Relaxed point defects in GeMg2Te4 (I-4)

Each is one defect in a periodic cell, named by the atoms that it adds and removes. Nearby atoms may have rearranged, and its site needn't be the most stable one. Unless it was free, the lattice is the bulk crystal's, which may come from another functional.

One interstitial Ge atom (Ge9Mg16Te32, charge +1, atomic moments summing to 0.5 μB), loosely relaxed in r2SCAN+rVV10:
57
Lattice="-12.3103 0 0 0 -12.3103 0 -6.1551 -6.1551 12.0865" pbc="T T T"
Ge -6.162 -12.314 0.045
Mg -9.24 -3.042 0
Te -1.546 -7.587 1.515
Te -4.597 -4.74 1.518
Te -10.69 -11.008 1.586
Te -4.559 -10.98 1.641
Te -7.787 -7.372 1.62
Te -10.666 -4.793 1.64
Te -7.762 -1.313 1.64
Te -1.598 -1.24 1.598
Ge -4.247 -7.486 1.944
Mg -6.365 -9.346 3.017
Mg -12.367 -3.098 3.019
Mg -12.289 -9.316 3.099
Mg -6.223 -3.07 3.14
Te -10.598 -13.796 4.431
Te -4.361 -13.811 4.444
Te -14.14 -10.869 4.428
Te -10.528 -7.645 4.431
Te -14.149 -4.746 4.416
Te -8.063 -10.926 4.475
Te -8.025 -4.674 4.481
Te -4.652 -7.703 4.621
Mg -12.291 -6.135 6.043
Ge -15.366 -3.101 6.044
Ge -9.3 -15.349 6.066
Mg -12.319 -12.31 6.076
Mg -6.16 -12.331 6.059
Ge -15.317 -9.261 6.075
Ge -9.269 -9.247 6.064
Mg -6.31 -5.992 6.231
Te -4.681 -10.486 7.63
Te -13.769 -14.126 7.659
Te -7.654 -14.123 7.673
Te -10.862 -10.51 7.686
Te -7.664 -7.976 7.683
Te -13.769 -7.934 7.667
Te -10.861 -4.351 7.685
Te -4.634 -4.328 7.709
Mg -15.397 -12.319 9.002
Mg -9.231 -12.297 9.061
Mg -15.373 -6.153 9.105
Mg -9.269 -6.169 9.051
Te -7.397 -16.905 10.388
Te -17.171 -13.899 10.409
Te -7.41 -10.679 10.393
Te -13.664 -10.627 10.373
Te -13.584 -16.867 10.503
Te -11.028 -13.879 10.492
Te -17.185 -7.756 10.461
Te -11.043 -7.739 10.485
Mg -9.214 -15.52 11.957
Mg -15.391 -15.346 12.047
Ge -18.376 -12.218 12.033
Ge -12.422 -12.231 11.981
Mg -9.115 -9.148 11.969
Ge -18.438 -6.146 12.069

Te in place of one Mg atom (Ge8Mg15Te33, charge +2), loosely relaxed in r2SCAN+rVV10:
56
Lattice="-12.3103 0 0 0 -12.3103 0 -6.1551 -6.1551 12.0865" pbc="T T T"
Te -10.554 -11.165 1.567
Te -4.581 -11.073 1.609
Te -7.702 -7.415 1.581
Te -1.719 -7.352 1.63
Te -10.72 -4.881 1.635
Te -4.492 -4.899 1.596
Te -7.787 -1.289 1.6
Te -1.577 -1.285 1.62
Mg -6.144 -9.235 2.997
Mg -6.153 -3.108 3.037
Te -12.274 -9.251 3.057
Mg -12.306 -3.075 3.055
Te -7.971 -10.788 4.41
Te -4.364 -7.652 4.434
Te -10.314 -7.349 4.394
Te -14.149 -4.63 4.44
Te -10.496 -13.816 4.46
Te -4.414 -13.766 4.473
Te -14.367 -11.067 4.452
Te -7.947 -4.716 4.48
Ge -9.194 -9.165 6.027
Mg -12.354 -6.096 6.048
Ge -15.404 -15.356 6.081
Ge -9.237 -15.408 6.091
Mg -12.301 -12.356 6.056
Mg -6.222 -12.286 6.08
Ge -3.137 -9.266 6.058
Mg -6.106 -6.165 6.089
Te -10.85 -10.457 7.57
Te -13.759 -8.006 7.596
Te -13.795 -14.105 7.697
Te -7.633 -14.13 7.689
Te -4.708 -10.517 7.705
Te -7.614 -7.948 7.696
Te -10.838 -4.376 7.687
Te -4.668 -4.35 7.686
Mg -9.253 -12.277 8.987
Mg -15.368 -6.196 9.01
Mg -15.402 -12.313 9.104
Mg -9.226 -6.152 9.103
Te -13.617 -16.87 10.44
Te -11.003 -13.899 10.434
Te -17.18 -7.796 10.439
Te -7.402 -16.848 10.496
Te -17.24 -13.915 10.505
Te -13.567 -10.705 10.453
Te -7.476 -10.694 10.462
Te -11.065 -7.75 10.458
Mg -15.325 -15.318 12.036
Ge -12.269 -12.306 12.041
Ge -6.162 -6.218 12.043
Mg -9.299 -15.462 12.052
Ge -6.156 -12.248 12.069
Mg -15.376 -9.274 12.066
Mg -9.246 -9.185 12.067
Ge -12.344 -6.149 12.058

Te in place of one Mg atom (Ge8Mg15Te33, charge +3, atomic moments summing to 0.6 μB), relaxed in r2SCAN+rVV10:
56
Lattice="-12.3103 0 0 0 -12.3103 0 -6.1551 -6.1551 12.0865" pbc="T T T"
Te -10.487 -11.196 1.634
Te -4.608 -11.091 1.597
Te -7.689 -7.399 1.581
Te -10.733 -4.885 1.621
Te -4.475 -4.884 1.598
Te -7.862 -1.266 1.574
Te -1.553 -1.283 1.61
Te -1.736 -7.347 1.658
Te -12.268 -9.244 3.022
Mg -6.145 -9.234 2.99
Mg -12.3 -3.076 3.053
Mg -6.17 -3.092 3.061
Te -14.342 -11.067 4.395
Te -7.964 -10.783 4.419
Te -4.362 -7.657 4.43
Te -10.315 -7.355 4.35
Te -14.154 -4.615 4.437
Te -10.479 -13.84 4.468
Te -4.367 -13.699 4.492
Te -7.986 -4.783 4.514
Ge -9.192 -9.169 6.035
Mg -12.366 -6.082 6.045
Ge -15.377 -15.338 6.092
Mg -12.285 -12.377 6.057
Mg -6.229 -12.27 6.105
Ge -3.136 -9.265 6.05
Mg -6.092 -6.2 6.119
Ge -9.259 -3.125 6.117
Te -10.871 -10.444 7.563
Te -13.744 -8.017 7.577
Te -7.625 -14.154 7.684
Te -13.781 -14.094 7.716
Te -4.687 -10.518 7.709
Te -7.629 -7.959 7.722
Te -10.855 -4.393 7.715
Te -4.677 -4.324 7.666
Mg -9.256 -12.282 8.959
Mg -15.372 -6.192 8.971
Mg -15.403 -12.319 9.133
Mg -9.226 -6.148 9.144
Te -13.644 -16.859 10.423
Te -10.994 -13.9 10.434
Te -13.548 -10.702 10.447
Te -7.482 -10.695 10.445
Te -17.182 -7.781 10.416
Te -7.376 -16.836 10.516
Te -17.254 -13.927 10.516
Te -11.093 -7.753 10.458
Mg -15.32 -15.306 12.049
Ge -12.256 -12.305 12.037
Mg -15.404 -9.301 12.026
Ge -12.375 -6.135 12.035
Mg -9.306 -15.476 12.054
Ge -6.172 -12.246 12.06
Mg -9.236 -9.162 12.051
Ge -18.436 -6.213 12.052

Te in place of one Mg atom (Ge8Mg15Te33, charge +1, atomic moments summing to 0.6 μB), relaxed in r2SCAN+rVV10:
56
Lattice="-12.3103 0 0 0 -12.3103 0 -6.1551 -6.1551 12.0865" pbc="T T T"
Mg -3.083 -9.214 0.012
Ge -0.067 -6.119 0.023
Te -10.528 -11.226 1.504
Te -4.548 -11.048 1.592
Te -7.729 -7.424 1.577
Te -10.728 -4.887 1.629
Te -4.501 -4.915 1.591
Te -7.73 -1.31 1.583
Te -1.584 -1.286 1.607
Te -1.649 -7.389 1.674
Mg -6.145 -9.241 2.976
Mg -12.304 -3.079 3.039
Mg -6.143 -3.123 3.012
Te -12 -9.598 3.435
Te -10.526 -13.784 4.436
Te -7.965 -10.777 4.417
Te -4.38 -7.641 4.406
Te -10.345 -7.385 4.4
Te -14.158 -4.625 4.425
Te -4.438 -13.784 4.464
Te -14.413 -11.057 4.481
Te -7.963 -4.667 4.466
Mg -12.342 -12.312 6.035
Ge -9.17 -9.128 6.04
Mg -12.357 -6.098 6.017
Ge -9.255 -15.362 6.076
Ge -3.099 -15.353 6.076
Mg -6.217 -12.281 6.078
Ge -3.159 -9.245 6.051
Mg -6.128 -6.144 6.057
Te -10.841 -10.447 7.555
Te -13.768 -7.986 7.585
Te -13.787 -14.111 7.692
Te -7.646 -14.106 7.694
Te -4.721 -10.502 7.706
Te -7.567 -7.934 7.703
Te -10.852 -4.364 7.656
Te -4.68 -4.357 7.675
Mg -9.271 -12.257 9.008
Mg -15.371 -6.188 9.012
Mg -15.419 -12.328 9.078
Mg -9.225 -6.141 9.059
Te -13.616 -16.865 10.434
Te -11.014 -13.893 10.441
Te -13.6 -10.713 10.437
Te -17.177 -7.786 10.446
Te -11.04 -7.737 10.436
Te -7.44 -16.841 10.472
Te -17.248 -13.887 10.509
Te -7.478 -10.689 10.458
Mg -15.36 -15.326 12.031
Ge -12.294 -12.301 12.041
Ge -6.185 -6.189 12.025
Ge -12.312 -6.137 12.048
Mg -15.384 -9.274 12.081
Mg -9.252 -9.205 12.067

Te in place of one Ge atom (Ge7Mg16Te33, charge +2), loosely relaxed in r2SCAN+rVV10:
56
Lattice="-12.3103 0 0 0 -12.3103 0 -6.1551 -6.1551 12.0865" pbc="T T T"
Te -12.224 -12.166 0.023
Ge -12.302 -6.2 0.015
Mg -9.115 -9.162 0.153
Te -4.556 -11.026 1.561
Te -1.539 -7.589 1.578
Te -7.705 -7.292 1.644
Te -10.728 -4.854 1.6
Te -4.467 -4.924 1.603
Te -7.7 -1.385 1.576
Te -1.65 -1.274 1.715
Te -10.164 -10.955 2.184
Mg -6.111 -9.156 2.895
Mg -6.116 -3.172 2.997
Mg -12.222 -9.217 3.149
Mg -12.258 -3.086 3.09
Te -8.108 -10.683 4.287
Te -4.35 -13.799 4.359
Te -14.109 -10.817 4.431
Te -4.369 -7.639 4.43
Te -14.126 -4.69 4.382
Te -7.977 -4.679 4.441
Te -10.489 -13.79 4.512
Te -10.594 -7.434 4.467
Ge -3.111 -9.246 6.033
Ge -9.403 -9.113 6.021
Mg -6.181 -6.185 6.015
Ge -3.066 -3.086 5.994
Mg -6.136 -12.49 6.067
Mg -12.359 -12.335 6.062
Mg -12.44 -6.133 6.119
Ge -9.29 -3.158 6.087
Te -4.732 -10.565 7.621
Te -10.887 -10.501 7.63
Te -7.659 -8.023 7.605
Te -4.695 -4.347 7.578
Te -7.712 -14.172 7.741
Te -13.815 -14.146 7.655
Te -13.848 -7.999 7.702
Te -10.91 -4.374 7.707
Mg -9.247 -6.181 8.973
Mg -15.411 -6.109 9.005
Mg -15.382 -12.327 9.074
Mg -9.298 -12.276 9.087
Te -7.456 -16.683 10.195
Te -17.226 -7.84 10.326
Te -11.119 -13.894 10.422
Te -13.568 -10.672 10.406
Te -13.664 -16.89 10.527
Te -7.429 -10.758 10.481
Te -10.976 -7.75 10.466
Te -17.099 -13.949 10.558
Mg -9.289 -15.36 11.99
Mg -15.365 -9.279 12.044
Ge -12.283 -12.24 12.054
Mg -9.218 -9.262 12.078
Ge -12.309 -6.19 12.062

Te in place of one Ge atom (Ge7Mg16Te33, charge +1, atomic moments summing to 0.6 μB), relaxed in r2SCAN+rVV10:
56
Lattice="-12.3103 0 0 0 -12.3103 0 -6.1551 -6.1551 12.0865" pbc="T T T"
Mg -9.204 -9.192 0.049
Ge -0.008 -6.152 0.009
Mg -3.12 -3.115 0.041
Te -12.281 -0.018 0.013
Te -4.57 -11.015 1.598
Te -1.593 -7.475 1.594
Te -7.744 -7.395 1.628
Te -4.551 -4.917 1.64
Te -10.726 -4.842 1.602
Te -7.761 -1.315 1.568
Te -1.807 -1.345 1.846
Te -10.511 -10.951 1.87
Mg -6.14 -9.194 3.006
Mg -6.165 -3.1 2.988
Mg -12.32 -9.195 3.091
Mg -12.317 -3.108 3.085
Te -10.516 -13.784 4.441
Te -4.351 -13.804 4.396
Te -7.96 -10.793 4.404
Te -10.517 -7.574 4.432
Te -4.359 -7.617 4.448
Te -14.117 -4.721 4.443
Te -7.961 -4.663 4.432
Te -14.134 -10.807 4.453
Mg -12.318 -12.305 6.041
Mg -6.157 -12.308 6.024
Ge -9.263 -9.205 6.027
Mg -6.164 -6.145 6.038
Ge -15.363 -3.086 6.028
Ge -9.244 -3.082 6.046
Ge -15.382 -9.198 6.066
Mg -12.31 -6.15 6.07
Te -13.782 -14.113 7.648
Te -10.826 -10.516 7.638
Te -7.638 -7.965 7.637
Te -4.666 -4.347 7.632
Te -7.639 -14.11 7.664
Te -4.661 -10.529 7.67
Te -13.737 -7.979 7.676
Te -10.846 -4.343 7.664
Mg -9.254 -6.169 9.008
Mg -15.353 -6.149 8.99
Mg -15.363 -12.329 9.083
Mg -9.252 -12.309 9.072
Te -17.128 -7.94 10.213
Te -7.481 -16.721 10.282
Te -11.065 -13.914 10.448
Te -13.549 -10.719 10.446
Te -13.644 -16.867 10.489
Te -17.17 -13.903 10.502
Te -7.475 -10.713 10.5
Te -11.007 -7.737 10.484
Mg -15.357 -9.28 12.027
Mg -9.267 -15.369 12.053
Ge -12.299 -12.31 12.083
Ge -12.323 -6.149 12.072

Mg in place of one Te atom (Ge8Mg17Te31, charge +2), relaxed in r2SCAN+rVV10:
56
Lattice="-12.3103 0 0 0 -12.3103 0 -6.1551 -6.1551 12.0865" pbc="T T T"
Mg -2.999 -9.335 0.002
Ge -11.904 -12.328 0.402
Te -7.758 -1.41 1.398
Te -7.704 -7.386 1.528
Te -1.714 -7.313 1.482
Te -4.561 -11.13 1.607
Te -10.696 -4.941 1.583
Te -4.533 -4.714 1.604
Te -1.52 -1.333 1.675
Mg -9.891 -12.219 2.451
Mg -6.172 -9.268 2.87
Mg -12.471 -3.313 2.97
Mg -6.142 -3.009 3.076
Mg -12.783 -8.678 3.475
Te -8.097 -10.772 4.304
Te -4.436 -7.654 4.324
Te -14.162 -10.846 4.372
Te -10.547 -7.485 4.439
Te -7.988 -4.616 4.356
Te -10.836 -13.921 4.529
Te -4.326 -13.767 4.461
Te -14.176 -4.783 4.582
Mg -6.199 -12.272 5.941
Ge -9.366 -9.176 6.035
Ge -3.157 -9.211 5.981
Mg -6.2 -6.162 5.967
Ge -9.157 -15.355 6.055
Ge -3.175 -3.132 6.112
Mg -12.473 -12.267 6.151
Mg -12.285 -6.057 6.244
Te -7.586 -14.028 7.608
Te -4.788 -10.437 7.574
Te -13.841 -8.007 7.625
Te -7.669 -7.966 7.591
Te -13.888 -14.132 7.735
Te -10.877 -10.52 7.656
Te -4.79 -4.422 7.687
Te -10.679 -4.293 7.762
Mg -9.252 -12.332 9.05
Mg -15.497 -12.208 8.956
Mg -15.518 -6.284 9.042
Mg -9.019 -6.091 9.211
Te -13.564 -17.008 10.281
Te -17.205 -13.899 10.382
Te -13.54 -10.756 10.37
Te -7.449 -10.711 10.402
Te -10.965 -7.75 10.384
Te -11.009 -13.939 10.513
Te -17.257 -7.8 10.546
Te -7.183 -16.963 10.783
Mg -14.735 -14.741 11.308
Mg -15.442 -9.393 11.899
Ge -6.147 -12.292 12.013
Ge -12.248 -6.153 11.967
Ge -12.198 -12.228 12.079
Mg -9.14 -9.155 12.051

Mg in place of one Te atom (Ge8Mg17Te31, charge +4), loosely relaxed in r2SCAN+rVV10:
56
Lattice="-12.3103 0 0 0 -12.3103 0 -6.1551 -6.1551 12.0865" pbc="T T T"
Ge -6.089 -5.998 0.084
Te -7.712 -1.51 1.361
Te -1.679 -7.45 1.456
Te -7.773 -7.36 1.518
Te -4.589 -11.1 1.637
Te -10.746 -4.973 1.627
Te -1.61 -1.218 1.611
Te -4.479 -4.794 1.712
Mg -6.086 -9.093 2.826
Mg -12.395 -3.177 2.903
Mg -6.114 -3.057 3.127
Mg -9.054 -12.476 3.266
Mg -12.702 -8.809 3.421
Te -14.206 -10.837 4.435
Te -10.503 -7.554 4.408
Te -4.363 -7.549 4.351
Te -8.068 -4.593 4.357
Te -4.358 -13.716 4.483
Te -14.155 -4.648 4.454
Te -7.722 -10.593 4.606
Te -10.882 -13.86 4.667
Mg -6.236 -6.125 5.927
Ge -3.164 -9.155 6.005
Ge -9.235 -15.414 6.13
Ge -3.15 -15.394 6.068
Ge -9.36 -9.138 6.125
Mg -12.329 -6.072 6.087
Mg -6.081 -12.332 6.202
Mg -12.523 -12.146 6.26
Te -13.807 -7.96 7.598
Te -7.698 -7.864 7.629
Te -4.791 -4.365 7.604
Te -7.657 -14.1 7.705
Te -10.869 -10.466 7.743
Te -4.768 -10.334 7.686
Te -10.934 -4.24 7.746
Te -13.926 -14.084 7.761
Mg -15.469 -6.169 8.884
Mg -15.554 -12.186 9
Mg -9.362 -6.147 9.01
Mg -9.293 -12.339 9.079
Te -13.54 -17.046 10.276
Te -7.437 -16.858 10.373
Te -17.116 -13.981 10.439
Te -7.433 -10.772 10.439
Te -13.581 -10.727 10.404
Te -17.18 -7.845 10.373
Te -11.013 -7.833 10.47
Te -11.13 -13.877 10.55
Mg -14.353 -14.516 11.036
Ge -6.506 -6.495 11.691
Ge -6.123 -12.386 12.016
Mg -15.498 -9.475 11.981
Ge -12.24 -6.146 11.987
Mg -9.297 -15.481 12.058
Mg -9.196 -9.29 12.053

Mg in place of one Te atom (Ge8Mg17Te31, charge +3, atomic moments summing to 0.5 μB), loosely relaxed in r2SCAN+rVV10:
56
Lattice="-12.3103 0 0 0 -12.3103 0 -6.1551 -6.1551 12.0865" pbc="T T T"
Ge -6.105 -6.004 0.058
Te -7.721 -1.521 1.344
Te -1.688 -7.415 1.448
Te -7.781 -7.381 1.499
Te -4.593 -11.11 1.616
Te -10.736 -4.945 1.605
Te -1.609 -1.253 1.611
Te -4.498 -4.773 1.664
Mg -6.086 -9.109 2.805
Mg -12.445 -3.18 2.881
Mg -6.112 -3.052 3.115
Mg -9.119 -12.453 3.19
Mg -12.726 -8.779 3.418
Te -14.211 -10.842 4.392
Te -4.384 -7.56 4.35
Te -10.522 -7.532 4.41
Te -8.035 -4.608 4.369
Te -4.373 -13.722 4.499
Te -14.165 -4.665 4.475
Te -10.874 -13.898 4.64
Te -7.759 -10.596 4.566
Ge -3.164 -9.176 5.987
Mg -6.228 -6.129 5.966
Ge -9.215 -15.414 6.123
Ge -9.37 -9.128 6.117
Mg -12.334 -6.058 6.109
Ge -3.167 -3.101 6.083
Mg -6.114 -12.318 6.177
Mg -12.521 -12.172 6.204
Te -13.812 -7.974 7.579
Te -7.706 -7.876 7.641
Te -4.779 -4.387 7.65
Te -13.919 -14.087 7.743
Te -7.649 -14.09 7.689
Te -10.879 -10.494 7.71
Te -4.769 -10.349 7.668
Te -10.88 -4.27 7.744
Mg -15.518 -6.272 8.941
Mg -15.556 -12.2 8.984
Mg -9.303 -12.356 9.071
Mg -9.293 -6.132 9.109
Te -13.574 -17.078 10.266
Te -17.126 -13.981 10.428
Te -7.443 -10.781 10.42
Te -13.6 -10.732 10.389
Te -17.291 -7.819 10.411
Te -11.018 -7.849 10.448
Te -7.43 -16.889 10.466
Te -11.132 -13.896 10.547
Mg -14.388 -14.558 11.036
Mg -15.551 -9.42 11.895
Mg -9.254 -15.493 12.035
Ge -6.116 -12.371 12.009
Ge -12.242 -6.163 11.969
Mg -9.144 -9.229 12.053
Ge -18.418 -6.168 12.084

Mg in place of one Ge atom (Ge7Mg17Te32, charge -2), relaxed in r2SCAN+rVV10:
56
Lattice="-12.3103 0 0 0 -12.3103 0 -6.1551 -6.1551 12.0865" pbc="T T T"
Mg -12.313 -12.308 0.007
Mg -9.264 -9.266 0.033
Ge -0.009 -6.148 0.001
Mg -3.058 -3.046 0.038
Te -4.56 -11.035 1.623
Te -7.747 -7.443 1.593
Te -1.593 -7.439 1.619
Te -10.714 -4.876 1.619
Te -4.561 -4.878 1.607
Te -7.754 -1.289 1.608
Te -10.625 -10.937 1.68
Te -1.684 -1.378 1.675
Mg -12.23 -9.218 2.982
Mg -6.16 -9.235 3.006
Mg -12.388 -3.091 2.979
Mg -6.147 -3.072 3.005
Te -10.531 -13.798 4.36
Te -14.098 -10.809 4.363
Te -7.923 -4.666 4.446
Te -4.407 -13.793 4.471
Te -7.916 -10.804 4.471
Te -10.503 -7.594 4.467
Te -4.398 -7.634 4.457
Te -14.133 -4.698 4.463
Ge -9.251 -15.363 6.015
Mg -12.31 -12.31 5.972
Ge -15.366 -9.246 6.022
Mg -12.317 -6.151 6.042
Ge -3.099 -15.392 6.06
Mg -6.164 -12.305 6.052
Ge -9.212 -9.208 6.065
Mg -6.159 -6.152 6.112
Te -13.783 -14.081 7.637
Te -7.649 -14.081 7.624
Te -10.82 -10.553 7.629
Te -4.642 -10.557 7.617
Te -13.75 -7.974 7.629
Te -10.852 -4.352 7.614
Te -7.638 -7.949 7.727
Te -4.654 -4.371 7.712
Mg -15.382 -12.311 9.08
Mg -9.227 -12.324 9.077
Mg -15.367 -6.225 9.101
Mg -9.245 -6.092 9.102
Te -7.539 -16.795 10.412
Te -17.102 -7.821 10.393
Te -13.592 -16.856 10.466
Te -17.191 -13.899 10.471
Te -11.02 -13.905 10.497
Te -13.604 -10.713 10.493
Te -7.453 -10.707 10.472
Te -11.045 -7.751 10.467
Mg -15.433 -9.201 12.04
Ge -12.317 -18.46 12.083
Mg -9.196 -15.427 12.059
Ge -12.31 -12.308 12.084

Mg in place of one Ge atom (Ge7Mg17Te32, charge -1, atomic moments summing to 0.6 μB), relaxed in r2SCAN+rVV10:
56
Lattice="-12.3103 0 0 0 -12.3103 0 -6.1551 -6.1551 12.0865" pbc="T T T"
Mg -0.017 -12.277 0.012
Mg -9.257 -9.255 0.024
Ge -12.313 -6.149 0.011
Mg -3.102 -3.077 0.016
Te -4.553 -11.042 1.619
Te -7.749 -7.442 1.593
Te -1.593 -7.43 1.629
Te -10.715 -4.878 1.635
Te -4.565 -4.894 1.617
Te -7.75 -1.284 1.613
Te -10.609 -10.945 1.676
Te -1.702 -1.405 1.659
Mg -12.234 -9.219 2.979
Mg -6.157 -9.233 2.999
Mg -12.379 -3.101 3.011
Mg -6.142 -3.07 3.004
Te -10.522 -13.792 4.365
Te -14.101 -10.813 4.371
Te -4.396 -7.628 4.445
Te -7.919 -4.664 4.444
Te -4.376 -13.783 4.467
Te -7.914 -10.801 4.47
Te -10.499 -7.598 4.458
Te -14.146 -4.708 4.46
Ge -9.25 -15.367 6.013
Mg -12.306 -12.311 5.976
Ge -15.363 -9.225 6.014
Mg -12.314 -6.149 6.036
Ge -15.392 -15.395 6.066
Mg -6.165 -12.288 6.059
Ge -9.227 -9.211 6.061
Mg -6.16 -6.154 6.101
Te -13.781 -14.079 7.643
Te -7.638 -14.089 7.624
Te -10.822 -10.553 7.631
Te -4.634 -10.524 7.636
Te -13.739 -7.98 7.627
Te -10.866 -4.337 7.609
Te -7.645 -7.947 7.71
Te -4.656 -4.374 7.705
Mg -15.385 -12.317 9.088
Mg -9.219 -12.318 9.073
Mg -15.361 -6.227 9.079
Mg -9.265 -6.094 9.063
Te -7.577 -16.795 10.427
Te -17.084 -7.849 10.428
Te -13.597 -16.862 10.464
Te -17.207 -13.909 10.47
Te -11.026 -13.899 10.485
Te -13.592 -10.715 10.481
Te -7.437 -10.697 10.482
Te -11.05 -7.748 10.455
Mg -9.222 -15.386 12.078
Ge -12.314 -12.31 12.083
Mg -15.391 -9.241 12.075
Ge -12.317 -6.151 12.078

Ge in place of one Te atom (Ge9Mg16Te31, charge -2), loosely relaxed in r2SCAN+rVV10:
56
Lattice="-12.3103 0 0 0 -12.3103 0 -6.1551 -6.1551 12.0865" pbc="T T T"
Ge -12.248 -6.213 0.036
Ge -6.183 -6.233 0.024
Mg -9.238 -3.07 0.023
Ge -12.311 -12.296 0.183
Mg -9.215 -9.622 0.327
Te -1.808 -1.411 1.45
Te -4.522 -11.005 1.588
Te -7.759 -7.532 1.643
Te -1.587 -7.443 1.629
Te -4.588 -4.911 1.614
Te -7.709 -1.248 1.584
Te -10.704 -4.857 1.67
Ge -10.945 -11.079 1.799
Mg -12.324 -2.897 2.875
Mg -6.175 -3.09 3.025
Mg -12.323 -9.258 3.065
Mg -6.042 -9.169 3.051
Te -10.652 -13.099 3.654
Te -4.366 -13.792 4.43
Te -14.228 -10.716 4.433
Te -13.949 -4.603 4.432
Te -7.99 -4.58 4.432
Te -7.821 -10.77 4.459
Te -10.535 -7.625 4.491
Te -4.376 -7.528 4.546
Mg -12.283 -12.223 5.779
Ge -9.481 -15.119 5.866
Ge -15.327 -15.371 6.013
Mg -6.159 -12.372 6.115
Ge -9.179 -9.214 6.051
Ge -3.159 -9.211 6.135
Mg -6.247 -6.021 6.063
Mg -12.275 -6.128 6.17
Te -13.674 -14.034 7.528
Te -7.638 -14.169 7.622
Te -10.78 -10.603 7.585
Te -4.681 -10.608 7.749
Te -13.812 -7.973 7.72
Te -7.574 -7.96 7.686
Te -10.747 -4.41 7.697
Te -4.598 -4.326 7.67
Mg -9.182 -12.404 9.022
Mg -15.354 -12.434 9.104
Mg -15.417 -6.187 9.146
Mg -9.191 -6.167 9.084
Te -11.054 -7.788 10.394
Te -13.619 -16.854 10.498
Te -7.399 -16.92 10.504
Te -11.023 -13.939 10.474
Te -13.617 -10.766 10.516
Te -7.398 -10.816 10.457
Te -17.216 -7.756 10.55
Te -17.05 -14.053 10.659
Mg -9.297 -9.382 11.953
Ge -12.26 -6.154 12.034
Mg -9.16 -15.401 12.051

Ge in place of one Te atom (Ge9Mg16Te31, charge -1, atomic moments summing to 0.4 μB), loosely relaxed in r2SCAN+rVV10:
56
Lattice="-12.3103 0 0 0 -12.3103 0 -6.1551 -6.1551 12.0865" pbc="T T T"
Ge -12.255 -6.176 0.029
Ge -6.171 -6.231 0.027
Mg -9.216 -3.094 0.022
Ge -12.327 -0.083 0.107
Mg -9.292 -9.411 0.317
Te -1.808 -1.418 1.452
Te -4.527 -11.007 1.593
Te -1.54 -7.502 1.604
Te -4.581 -4.902 1.612
Te -7.732 -1.233 1.577
Te -7.751 -7.482 1.686
Te -10.704 -4.854 1.677
Ge -10.902 -11.264 1.787
Mg -12.348 -2.927 2.9
Mg -6.172 -3.068 3.03
Mg -12.248 -9.212 3.101
Mg -6.056 -9.187 3.057
Te -10.68 -13.162 3.794
Te -4.352 -13.783 4.434
Te -14.173 -10.728 4.404
Te -13.978 -4.626 4.425
Te -8.002 -4.545 4.439
Te -7.83 -10.801 4.459
Te -10.465 -7.625 4.484
Te -4.372 -7.527 4.508
Ge -9.473 -15.113 5.899
Mg -12.319 -12.213 5.887
Mg -6.245 -6.03 6.041
Ge -15.333 -3.069 6.014
Mg -6.149 -12.376 6.122
Ge -9.157 -9.241 6.067
Ge -3.119 -9.179 6.087
Mg -12.264 -6.123 6.131
Te -7.637 -14.172 7.641
Te -13.688 -14.068 7.56
Te -10.772 -10.58 7.624
Te -4.636 -10.578 7.696
Te -13.781 -7.962 7.693
Te -7.562 -7.959 7.68
Te -10.765 -4.405 7.689
Te -4.611 -4.336 7.657
Mg -9.186 -12.408 9.041
Mg -15.346 -12.414 9.088
Mg -15.409 -6.183 9.116
Mg -9.2 -6.174 9.062
Te -11.098 -7.746 10.397
Te -7.382 -16.942 10.49
Te -11.03 -13.953 10.477
Te -13.601 -10.773 10.511
Te -7.413 -10.796 10.454
Te -17.184 -7.806 10.512
Te -13.718 -16.825 10.569
Te -17.097 -14.011 10.613
Mg -9.331 -9.363 11.934
Ge -12.289 -18.427 12.049
Mg -9.166 -15.425 12.032

Ge in place of one Mg atom (Ge9Mg15Te32, charge +2), relaxed in r2SCAN+rVV10:
56
Lattice="-12.3103 0 0 0 -12.3103 0 -6.1551 -6.1551 12.0865" pbc="T T T"
Mg -3.137 -9.302 0.001
Ge -12.239 -6.136 0
Ge -6.136 -6.146 0
Ge -0.072 -0.002 0.002
Te -4.585 -11.068 1.63
Te -7.725 -7.423 1.623
Te -10.682 -4.882 1.645
Te -4.513 -4.892 1.622
Te -7.814 -1.261 1.607
Te -1.612 -1.289 1.633
Te -10.753 -10.974 1.709
Te -1.535 -7.51 1.692
Ge -12.292 -9.229 3.012
Mg -6.155 -9.241 3.019
Mg -12.302 -3.08 3.028
Mg -6.161 -3.071 3.028
Te -14.032 -10.754 4.325
Te -10.496 -13.811 4.43
Te -4.346 -13.741 4.422
Te -7.956 -10.856 4.412
Te -10.591 -7.695 4.357
Te -4.369 -7.602 4.396
Te -7.977 -4.713 4.423
Te -14.14 -4.644 4.409
Ge -3.087 -15.359 6.039
Mg -12.256 -12.351 6.043
Ge -9.231 -9.312 6.047
Ge -3.078 -9.145 6.025
Mg -6.151 -6.151 6.046
Mg -12.385 -6.106 6.043
Ge -9.229 -3.103 6.048
Mg -6.165 -12.325 6.05
Te -13.782 -14.093 7.642
Te -4.624 -10.515 7.603
Te -7.665 -7.966 7.636
Te -10.832 -4.392 7.64
Te -4.673 -4.349 7.643
Te -7.63 -14.135 7.662
Te -10.857 -10.518 7.665
Te -13.758 -7.961 7.66
Mg -9.234 -12.336 9.05
Mg -15.396 -6.152 9.044
Mg -15.374 -12.313 9.075
Mg -9.244 -6.161 9.088
Te -13.636 -16.857 10.481
Te -7.439 -16.833 10.478
Te -17.197 -13.926 10.472
Te -11.024 -13.915 10.489
Te -13.583 -10.712 10.476
Te -7.445 -10.74 10.499
Te -17.203 -7.717 10.5
Te -11.066 -7.744 10.475
Ge -12.352 -18.458 12.08
Mg -15.349 -15.322 12.084
Mg -15.392 -9.249 12.074
Mg -9.246 -9.215 12.077
